Relaxed structures: CN

Biaxial strain was applied to CN in the (010) plane. Positive strain is tensile. The atoms and the rest of the lattice relaxed, so that the only stress is the imposed one.

CN (Pnnm), relaxed in PBEsol+D3 (GPAW):
{"group": "Pnnm", "cell": {"a": 3.919, "b": 5.265, "c": 2.359}, "sites": [["C", "4g", 0.0495, 0.1461, 0], ["N", "4g", 0.2442, 0.191, 0.5]]}

CN (Pnnm), relaxed in mBEEF (VASP):
{"group": "Pnnm", "cell": {"a": 3.93, "b": 5.295, "c": 2.365}, "sites": [["C", "4g", 0.0477, 0.1458, 0], ["N", "4g", 0.2404, 0.1937, 0.5]]}

CN (Pnnm), relaxed in HISS (our DFT code):
{"group": "Pnnm", "cell": {"a": 3.894, "b": 5.219, "c": 2.349}, "sites": [["C", "4g", 0.0471, 0.1462, 0], ["N", "4g", 0.2406, 0.1937, 0.5]]}

CN (Pnnm), relaxed in optB88-vdW (SIESTA):
{"group": "Pnnm", "cell": {"a": 3.97, "b": 5.373, "c": 2.399}, "sites": [["C", "4g", 0.0515, 0.1453, 0], ["N", "4g", 0.2484, 0.1881, 0.5]]}

CN (Pnnm), -1.5% biaxial strain in the (010) plane, relaxed in HSE06 (our DFT code):
{"group": "Pnnm", "cell": {"a": 3.853, "b": 5.306, "c": 2.321}, "sites": [["C", "4g", 0.0508, 0.1447, 0], ["N", "4g", 0.2482, 0.1896, 0.5]]}

CN (Pnnm), -1.5% biaxial strain in the (010) plane, relaxed in PBEsol (VASP):
{"group": "Pnnm", "cell": {"a": 3.873, "b": 5.33, "c": 2.328}, "sites": [["C", "4g", 0.0516, 0.1447, 0], ["N", "4g", 0.249, 0.1889, 0.5]]}

CN (Pnnm), -1.5% biaxial strain in the (010) plane, relaxed in r2SCAN (our DFT code):
{"group": "Pnnm", "cell": {"a": 3.874, "b": 5.338, "c": 2.328}, "sites": [["C", "4g", 0.0523, 0.1444, 0], ["N", "4g", 0.2491, 0.1887, 0.5]]}

CN (Pnnm), -1.5% biaxial strain in the (010) plane, relaxed in mBEEF (VASP):
{"group": "Pnnm", "cell": {"a": 3.871, "b": 5.339, "c": 2.329}, "sites": [["C", "4g", 0.051, 0.1443, 0], ["N", "4g", 0.2472, 0.1904, 0.5]]}

CN (Pnnm), -1.5% biaxial strain in the (010) plane, relaxed in HISS (our DFT code):
{"group": "Pnnm", "cell": {"a": 3.836, "b": 5.262, "c": 2.314}, "sites": [["C", "4g", 0.0503, 0.1447, 0], ["N", "4g", 0.2472, 0.1905, 0.5]]}

CN (Pnnm), -3% biaxial strain in the (010) plane, relaxed in HSE06 (our DFT code):
{"group": "Pnnm", "cell": {"a": 3.795, "b": 5.356, "c": 2.286}, "sites": [["C", "4g", 0.0534, 0.1432, 0], ["N", "4g", 0.2456, 0.6869, 0]]}

CN (Pnnm), -3% biaxial strain in the (010) plane, relaxed in PBEsol (VASP):
{"group": "Pnnm", "cell": {"a": 3.814, "b": 5.381, "c": 2.293}, "sites": [["C", "4g", 0.0541, 0.1432, 0], ["N", "4g", 0.2448, 0.6862, 0]]}

CN (Pnnm), -3% biaxial strain in the (010) plane, relaxed in r2SCAN (our DFT code):
{"group": "Pnnm", "cell": {"a": 3.815, "b": 5.387, "c": 2.292}, "sites": [["C", "4g", 0.0548, 0.143, 0], ["N", "4g", 0.2448, 0.6861, 0]]}

CN (Pnnm), -3% biaxial strain in the (010) plane, relaxed in mBEEF (VASP):
{"group": "Pnnm", "cell": {"a": 3.812, "b": 5.386, "c": 2.294}, "sites": [["C", "4g", 0.0538, 0.1429, 0], ["N", "4g", 0.2464, 0.6876, 0]]}

CN (Pnnm), -3% biaxial strain in the (010) plane, relaxed in HISS (our DFT code):
{"group": "Pnnm", "cell": {"a": 3.778, "b": 5.311, "c": 2.279}, "sites": [["C", "4g", 0.053, 0.1431, 0], ["N", "4g", 0.2465, 0.6877, 0]]}

CN (Pnnm), -4.5% biaxial strain in the (010) plane, relaxed in HSE06 (our DFT code):
{"group": "Pnnm", "cell": {"a": 3.736, "b": 5.41, "c": 2.251}, "sites": [["C", "4g", 0.0556, 0.1417, 0], ["N", "4g", 0.2395, 0.6844, 0]]}

CN (Pnnm), -4.5% biaxial strain in the (010) plane, relaxed in PBEsol (VASP):
{"group": "Pnnm", "cell": {"a": 3.755, "b": 5.437, "c": 2.258}, "sites": [["C", "4g", 0.0561, 0.1417, 0], ["N", "4g", 0.2387, 0.6838, 0]]}

CN (Pnnm), -4.5% biaxial strain in the (010) plane, relaxed in r2SCAN (our DFT code):
{"group": "Pnnm", "cell": {"a": 3.756, "b": 5.442, "c": 2.257}, "sites": [["C", "4g", 0.057, 0.1416, 0], ["N", "4g", 0.2388, 0.6837, 0]]}

CN (Pnnm), -4.5% biaxial strain in the (010) plane, relaxed in PBEsol+D3 (GPAW):
{"group": "Pnnm", "cell": {"a": 3.742, "b": 5.419, "c": 2.253}, "sites": [["C", "4g", 0.0568, 0.1416, 0], ["N", "4g", 0.2372, 0.683, 0]]}

CN (Pnnm), -4.5% biaxial strain in the (010) plane, relaxed in mBEEF (VASP):
{"group": "Pnnm", "cell": {"a": 3.753, "b": 5.439, "c": 2.258}, "sites": [["C", "4g", 0.0561, 0.1415, 0], ["N", "4g", 0.2402, 0.6851, 0]]}

CN (Pnnm), -4.5% biaxial strain in the (010) plane, relaxed in HISS (our DFT code):
{"group": "Pnnm", "cell": {"a": 3.72, "b": 5.364, "c": 2.243}, "sites": [["C", "4g", 0.0553, 0.1416, 0], ["N", "4g", 0.2403, 0.6852, 0]]}

CN (Pnnm), -4.5% biaxial strain in the (010) plane, relaxed in optB88-vdW (SIESTA):
{"group": "Pnnm", "cell": {"a": 3.792, "b": 5.527, "c": 2.291}, "sites": [["C", "4g", 0.0581, 0.141, 0], ["N", "4g", 0.234, 0.681, 0]]}

CN (Pnnm), -4.5% biaxial strain in the (010) plane, other dimensions held, relaxed in HSE06 (our DFT code):
{"group": "Pnnm", "cell": {"a": 3.736, "b": 5.262, "c": 2.251}, "sites": [["C", "4g", 0.0564, 0.1423, 0], ["N", "4g", 0.2392, 0.6837, 0]]}

CN (Pnnm), -4.5% biaxial strain in the (010) plane, other dimensions held, relaxed in PBEsol (VASP):
{"group": "Pnnm", "cell": {"a": 3.755, "b": 5.284, "c": 2.258}, "sites": [["C", "4g", 0.0571, 0.1423, 0], ["N", "4g", 0.2382, 0.6829, 0]]}

CN (Pnnm), -4.5% biaxial strain in the (010) plane, other dimensions held, relaxed in r2SCAN (our DFT code):
{"group": "Pnnm", "cell": {"a": 3.756, "b": 5.293, "c": 2.257}, "sites": [["C", "4g", 0.0575, 0.1421, 0], ["N", "4g", 0.2387, 0.6831, 0]]}

CN (Pnnm), -4.5% biaxial strain in the (010) plane, other dimensions held, relaxed in mBEEF (VASP):
{"group": "Pnnm", "cell": {"a": 3.753, "b": 5.295, "c": 2.258}, "sites": [["C", "4g", 0.0567, 0.1419, 0], ["N", "4g", 0.24, 0.6845, 0]]}

CN (Pnnm), -4.5% biaxial strain in the (010) plane, other dimensions held, relaxed in HISS (our DFT code):
{"group": "Pnnm", "cell": {"a": 3.72, "b": 5.219, "c": 2.243}, "sites": [["C", "4g", 0.0561, 0.1422, 0], ["N", "4g", 0.24, 0.6844, 0]]}
